Relaxed surfaces of NbSe2I2 (C2/m)

Miller indices refer to the conventional cell with roughly a = 7.1 Å, b = 12.1 Å, c = 7.4 Å, beta = 108.9°. A slab's termination, or an adsorbate's site, needn't be the most stable one. Unless it was free, the lattice is the bulk crystal's, which may come from another functional.

A (001) slab (8 I, 4 Nb and 8 Se atoms), relaxed in r2SCAN+rVV10:
20
Lattice="7.0172 0 0 -3.3549 6.1632 0 0 0 26.1634" pbc="T T F"
Se 3.601 6.059 7.383
I 3.266 0.703 7.907
I -0.944 3.205 7.907
Se 2.646 4.453 8.705
Nb 5.759 0.744 9.568
Nb -2.1 5.414 9.568
Se 1.013 1.706 10.441
I 4.604 2.944 11.223
I 0.384 5.451 11.223
Se 0.057 0.097 11.761
Se 2.305 3.879 14.403
I 4.776 1.032 14.94
I -1.377 4.688 14.94
Se 1.349 2.27 15.722
Nb 3.621 3.232 16.595
Nb 1.108 4.725 16.595
Se 3.379 5.686 17.458
I 3.307 0.772 18.257
I -0.903 3.273 18.257
Se 2.424 4.08 18.781

A (021) slab (12 I, 6 Nb and 12 Se atoms), relaxed in r2SCAN+rVV10:
30
Lattice="7.1692 0 0 1.0404 9.2405 0 0 0 29.7892" pbc="T T F"
I 4.925 5.6 7.238
Se 3.537 2.44 8.875
I 1.501 6.897 9.234
Nb 3.429 5.005 9.392
Se 1.573 3.259 9.772
Se 5.564 4.653 10.853
I 5.846 1.083 11.099
Nb 3.587 3.004 11.458
Se 3.737 5.613 11.884
I 2.284 0.369 11.956
I 1.289 3.599 13.268
Se 0.933 7.588 13.454
Nb 7.163 0.957 13.788
I 4.893 2.854 14.113
Se 6.227 8.57 14.33
Se 1.983 0.671 15.46
I 3.317 6.386 15.676
Nb 1.047 8.284 16.001
Se 7.277 1.652 16.336
I 6.92 5.641 16.521
I 5.925 8.872 17.833
Se 4.473 3.627 17.905
Nb 4.622 6.236 18.331
I 2.363 8.158 18.69
Se 2.646 4.588 18.937
Se 6.637 5.981 20.017
Nb 4.78 4.235 20.397
I 6.709 2.343 20.555
Se 4.673 6.801 20.915
I 3.285 3.641 22.551

A (11-2) slab (16 I, 8 Nb and 16 Se atoms), relaxed in r2SCAN+rVV10:
40
Lattice="7.0172 0 0 -0.9922 12.3207 0 0 0 28.8137" pbc="T T F"
Se 3.688 5.969 7.376
I 0.299 5.334 7.491
I 5.888 1.891 8.241
Se 2.614 3.092 9.02
Nb 4.931 4.367 9.03
Se 4.576 6.95 9.266
I 1.226 8.42 9.414
Nb 2.356 5.617 9.629
I 4.064 10.538 10.816
Se 0.366 11.513 10.85
Se 3.487 3.695 11.062
I -0.122 4.724 11.091
Nb 1.579 9.569 12.159
I 2.778 6.826 12.303
Se 6.33 8.281 12.323
Se 1.331 12.078 12.85
I 5.893 1.198 12.989
Nb 6.081 10.787 13.024
Se 0.268 8.84 14.329
I 3.597 9.815 14.347
I 1.672 3.224 14.467
Se 5.002 4.2 14.485
Nb 6.206 2.253 15.79
I -0.624 11.841 15.825
Se 3.938 0.961 15.964
Se 5.957 4.758 16.49
I 2.491 6.213 16.511
Nb 3.691 3.471 16.654
I 5.391 8.315 17.723
Se 1.782 9.344 17.752
Se 4.903 1.526 17.964
I 1.205 2.501 17.998
Nb 2.913 7.422 19.185
I 4.043 4.62 19.4
Se 0.693 6.089 19.548
Nb 0.339 8.672 19.784
Se 2.655 9.947 19.794
I -0.619 11.149 20.573
I 4.97 7.706 21.322
Se 1.582 7.07 21.438

A (010) slab (12 I, 6 Nb and 12 Se atoms), relaxed in r2SCAN+rVV10:
30
Lattice="7.1692 0 0 -2.5442 6.9996 0 0 0 31.747" pbc="T T F"
I 1.87 1.212 6.737
I 2.755 5.787 6.737
Nb 3.585 0 8.422
Se 5.589 0.871 9.821
Se 3.695 2.192 9.822
Se 0.93 4.808 9.822
Se -0.964 6.128 9.821
Nb 3.585 0 11.306
I 1.305 1.653 12.293
I 3.32 5.346 12.293
I 4.89 1.655 13.41
I -0.265 5.345 13.41
Nb 0 0 14.41
Se 1.987 0.87 15.873
Se 0.115 2.19 15.873
Se 4.51 4.809 15.873
Se 2.638 6.13 15.873
Nb 0 0 17.337
I 4.89 1.655 18.337
I -0.265 5.345 18.337
I 1.305 1.653 19.454
I 3.32 5.346 19.454
Nb 3.585 0 20.441
Se 5.589 0.871 21.926
Se 3.695 2.192 21.925
Se 0.93 4.808 21.925
Se -0.964 6.128 21.926
Nb 3.585 0 23.325
I 1.87 1.212 25.01
I 2.755 5.787 25.01
